Relaxed structures: Pnma Sb2Se3(100) on Fddd Ag2SeO4(011)

2 cells of Sb2Se3(100) on 2 of Ag2SeO4(011), with [010] along [01-1]; the film is strained by +3.9% and +2.4% in the plane and −2.5% along its normal. The learned potential PET-MAD placed the film on the substrate, for up to three pairs of terminations. DFT then relaxed up to 6 Å on each side of the interface, with the rest of the substrate held and the rest of the film rigid, and the same atoms of each slab alone.

The interface (48 Ag, 96 O, 32 Sb and 72 Se atoms), relaxed in r2SCAN+rVV10:
248
Lattice="0 8.2914 0 -11.9147 0 0 0 0 60.48" pbc="T T F"
O -11.446 3.708 6.756
O -5.488 3.708 6.756
O -10.926 7.856 6.755
O -4.968 7.856 6.755
Ag -8.976 0.35 7.266
Ag -3.019 0.35 7.266
Ag -7.431 4.503 7.272
Ag -1.473 4.503 7.272
O -6.975 1.056 7.827
O -1.018 1.056 7.827
O -9.439 5.207 7.817
O -3.482 5.207 7.817
Se -10.419 3.872 8.029
Se -4.462 3.872 8.029
Se -5.984 8.019 8.036
Se -0.027 8.019 8.036
O -9.441 2.545 8.184
O -3.484 2.545 8.184
O -6.957 6.689 8.202
O -1 6.689 8.202
O -11.268 4.029 9.456
O -5.31 4.029 9.456
O -11.082 8.184 9.456
O -5.125 8.184 9.456
Ag -7.37 2.665 9.553
Ag -1.412 2.665 9.553
Ag -9.035 6.81 9.553
Ag -3.078 6.81 9.553
Ag -10.407 1.816 10.616
Ag -4.45 1.816 10.616
Ag -5.975 5.958 10.617
Ag -0.018 5.958 10.617
O -8.386 0.468 10.763
O -2.429 0.468 10.763
O -7.998 4.615 10.763
O -2.041 4.615 10.763
O -6.511 1.95 11.953
O -0.554 1.95 11.953
O -9.872 6.096 11.953
O -3.914 6.096 11.953
Se -7.447 0.583 12.127
Se -1.489 0.583 12.127
Se -8.936 4.729 12.127
Se -2.979 4.729 12.127
O -9.872 3.361 12.303
O -3.914 3.361 12.303
O -6.511 7.507 12.303
O -0.554 7.507 12.303
O -8.383 0.706 13.501
O -2.425 0.706 13.501
O -8 4.852 13.501
O -2.043 4.852 13.501
Ag -5.957 3.542 13.603
Ag 0 3.542 13.603
Ag -10.425 7.688 13.603
Ag -4.468 7.688 13.603
Ag -8.936 2.66 14.701
Ag -2.979 2.66 14.701
Ag -7.447 6.806 14.701
Ag -1.489 6.806 14.701
O -10.979 1.351 14.803
O -5.022 1.351 14.803
O -11.361 5.497 14.803
O -5.404 5.497 14.803
O -6.893 2.841 16.001
O -0.936 2.841 16.001
O -9.49 6.987 16.001
O -3.532 6.987 16.001
Se -5.957 1.474 16.176
Se 0 1.474 16.176
Se -10.425 5.619 16.176
Se -4.468 5.619 16.176
O -6.893 0.106 16.351
O -0.936 0.106 16.351
O -9.49 4.252 16.351
O -3.532 4.252 16.351
O -10.979 1.597 17.55
O -5.022 1.597 17.55
O -11.361 5.742 17.55
O -5.404 5.742 17.55
Ag -8.936 0.287 17.652
Ag -2.979 0.287 17.652
Ag -7.447 4.433 17.652
Ag -1.489 4.433 17.652
Ag -10.425 3.551 18.75
Ag -4.468 3.551 18.75
Ag -5.957 7.697 18.75
Ag 0 7.697 18.75
O -8.383 2.241 18.852
O -2.425 2.241 18.852
O -8 6.387 18.852
O -2.043 6.387 18.852
O -6.511 3.732 20.05
O -0.554 3.732 20.05
O -9.872 7.878 20.05
O -3.914 7.878 20.05
Se -7.447 2.364 20.225
Se -1.489 2.364 20.225
Se -8.936 6.51 20.225
Se -2.979 6.51 20.225
O -6.511 0.997 20.4
O -0.554 0.997 20.4
O -9.872 5.143 20.4
O -3.914 5.143 20.4
O -8.383 2.487 21.599
O -2.425 2.487 21.599
O -8 6.633 21.599
O -2.043 6.633 21.599
Ag -10.425 1.178 21.701
Ag -4.468 1.178 21.701
Ag -5.957 5.324 21.701
Ag 0 5.324 21.701
Ag -7.447 0.296 22.799
Ag -1.489 0.296 22.799
Ag -8.936 4.441 22.799
Ag -2.979 4.441 22.799
O -10.979 3.132 22.901
O -5.022 3.132 22.901
O -11.361 7.278 22.901
O -5.404 7.278 22.901
O -9.49 0.477 24.099
O -3.532 0.477 24.099
O -6.893 4.623 24.099
O -0.936 4.623 24.099
Se -5.957 3.255 24.274
Se 0 3.255 24.274
Se -10.425 7.401 24.274
Se -4.468 7.401 24.274
O -6.893 1.888 24.449
O -0.936 1.888 24.449
O -9.49 6.033 24.449
O -3.532 6.033 24.449
O -10.992 3.352 25.648
O -5.02 3.368 25.642
O -11.392 7.536 25.61
O -5.403 7.52 25.638
Ag -8.933 2.112 25.689
Ag -2.938 2.026 25.825
Ag -7.418 6.147 25.799
Ag -1.468 6.113 25.857
Ag -6.036 1.206 26.839
O -8.281 4.05 26.845
Ag -10.574 5.273 26.791
Ag -0.176 1.156 26.854
Ag -4.556 5.33 26.866
O -8.037 8.13 26.878
O -2.386 4.04 27.013
O -2.05 7.94 27.179
O -3.933 1.322 28.042
O -9.896 1.385 27.996
O -10.083 6.994 28.225
Se -9.041 8.269 28.193
Se -7.613 4.066 28.368
O -6.572 5.354 28.438
Se -3.088 8.23 28.435
Se -1.544 4.025 28.454
O -0.522 5.317 28.461
O -4.176 6.958 28.541
O -0.732 2.597 28.626
O -6.675 2.701 28.615
Ag -4.616 3.434 29.114
Ag -6.151 7.64 29.148
O -8.798 4.16 29.496
O -8.171 0.028 29.599
O -2.639 4.177 29.708
O -2.353 0.09 29.879
Ag -10.473 2.414 29.989
Ag -10.533 5.832 30.118
Se -11.684 0.005 31.201
Se -11.793 4.081 31.629
Sb -1.619 1.926 31.871
Sb -1.738 6.094 31.951
Se -8.781 2.107 32.161
Se -8.8 6.205 32.173
Se -3.573 4.173 32.978
Se -3.612 8.252 33.051
Sb -10.116 0.021 33.32
Sb -9.722 4.142 33.605
Sb -5.891 2.006 34.024
Sb -5.806 6.255 34.026
Se -0.702 1.956 34.331
Se -0.689 6.289 34.334
Se -7.271 4.13 35.081
Se -7.23 8.285 35.129
Sb -2.355 8.274 35.336
Sb -2.618 4.13 35.404
Se -4.35 2.135 36.128
Se -4.351 6.138 36.17
Se -10.306 4.142 37.085
Se -10.306 8.288 37.085
Sb -8.512 2.105 37.832
Sb -8.512 6.251 37.832
Se -1.364 2.076 38.076
Se -1.364 6.222 38.076
Se -6.6 4.134 38.853
Se -6.6 8.28 38.853
Sb -0.021 0 39.178
Sb -0.021 4.146 39.178
Sb -4.175 2.079 39.888
Sb -4.175 6.225 39.888
Se -9.54 2.086 40.205
Se -9.54 6.232 40.205
Se -2.847 0.002 41.001
Se -2.847 4.147 41.001
Sb -7.614 4.124 41.233
Sb -7.614 8.27 41.233
Se -5.824 2.085 41.975
Se -5.824 6.231 41.975
Se -11.77 0.016 42.925
Se -11.77 4.162 42.925
Sb -1.643 2.057 43.684
Sb -1.643 6.202 43.684
Se -8.797 2.078 43.911
Se -8.797 6.223 43.911
Se -3.572 0.011 44.703
Se -3.572 4.156 44.703
Sb -10.132 0.014 45.014
Sb -10.132 4.159 45.014
Sb -5.98 2.072 45.732
Sb -5.98 6.218 45.732
Se -0.62 2.064 46.06
Se -0.62 6.21 46.06
Se -7.312 4.145 46.841
Se -7.312 8.29 46.841
Sb -2.544 0.019 47.075
Sb -2.544 4.165 47.075
Se -4.338 2.069 47.82
Se -4.338 6.215 47.82
Se -10.306 4.142 48.773
Se -10.306 8.288 48.773
Sb -8.506 2.074 49.557
Sb -8.506 6.22 49.557
Se -1.355 2.063 49.825
Se -1.355 6.209 49.825
Se -6.607 4.137 50.526
Se -6.607 8.283 50.526
Sb -11.868 4.14 50.898
Sb -11.868 8.286 50.898
Sb -3.958 2.064 51.71
Sb -3.958 6.21 51.71
Se -9.591 2.063 51.895
Se -9.591 6.209 51.895
Sb -7.511 4.143 52.918
Se -2.768 4.133 52.921
Sb -7.511 8.289 52.918
Se -2.768 8.279 52.921
Se -5.809 2.065 53.706
Se -5.809 6.211 53.706

The strained slab of Pnma Sb2Se3(100) alone (32 Sb and 48 Se atoms), relaxed in r2SCAN+rVV10:
80
Lattice="0 8.2914 0 -11.9147 0 0 0 0 35.84" pbc="T T F"
Se -11.769 4.136 6.707
Se -11.769 8.282 6.707
Se -8.765 2.062 7.495
Sb -1.562 2.067 7.482
Se -8.765 6.207 7.495
Sb -1.562 6.213 7.482
Se -3.605 4.133 8.502
Se -3.605 8.278 8.502
Sb -9.945 4.134 8.718
Sb -9.945 8.28 8.718
Sb -5.916 2.066 9.482
Sb -5.916 6.212 9.482
Se -0.663 2.063 9.879
Se -0.663 6.209 9.879
Se -7.328 4.135 10.531
Se -7.328 8.281 10.531
Sb -2.556 4.124 10.855
Sb -2.556 8.27 10.855
Se -4.386 2.062 11.615
Se -4.386 6.207 11.615
Se -10.294 0.011 12.534
Se -10.294 4.157 12.534
Sb -8.5 2.12 13.282
Sb -8.5 6.266 13.282
Se -1.352 2.091 13.525
Se -1.352 6.237 13.525
Se -6.588 0.003 14.303
Se -6.588 4.149 14.303
Sb -0.009 0.015 14.627
Sb -0.009 4.161 14.627
Sb -4.163 2.094 15.337
Sb -4.163 6.24 15.337
Se -9.528 2.101 15.654
Se -9.528 6.247 15.654
Se -2.835 0.017 16.45
Se -2.835 4.162 16.45
Sb -7.602 4.139 16.682
Sb -7.602 8.285 16.682
Se -5.812 2.1 17.424
Se -5.812 6.245 17.424
Se -11.758 0.031 18.374
Se -11.758 4.177 18.374
Sb -1.631 2.071 19.134
Sb -1.631 6.217 19.134
Se -8.785 2.093 19.361
Se -8.785 6.238 19.361
Se -3.56 0.025 20.152
Se -3.56 4.171 20.152
Sb -10.12 0.029 20.463
Sb -10.12 4.174 20.463
Sb -5.968 2.087 21.181
Sb -5.968 6.233 21.181
Se -0.608 2.079 21.509
Se -0.608 6.225 21.509
Se -7.3 0.014 22.291
Se -7.3 4.16 22.291
Sb -2.532 0.034 22.524
Sb -2.532 4.179 22.524
Se -4.326 2.084 23.269
Se -4.326 6.23 23.269
Se -10.294 0.011 24.222
Se -10.294 4.157 24.222
Sb -8.494 2.089 25.006
Sb -8.494 6.234 25.006
Se -1.343 2.078 25.274
Se -1.343 6.224 25.274
Se -6.595 0.007 25.975
Se -6.595 4.152 25.975
Sb -11.856 0.009 26.347
Sb -11.856 4.155 26.347
Sb -3.946 2.079 27.159
Sb -3.946 6.225 27.159
Se -9.579 2.078 27.344
Se -9.579 6.224 27.344
Sb -7.498 0.012 28.368
Se -2.756 0.002 28.37
Se -2.756 4.148 28.37
Sb -7.498 4.158 28.368
Se -5.796 2.08 29.156
Se -5.796 6.225 29.156
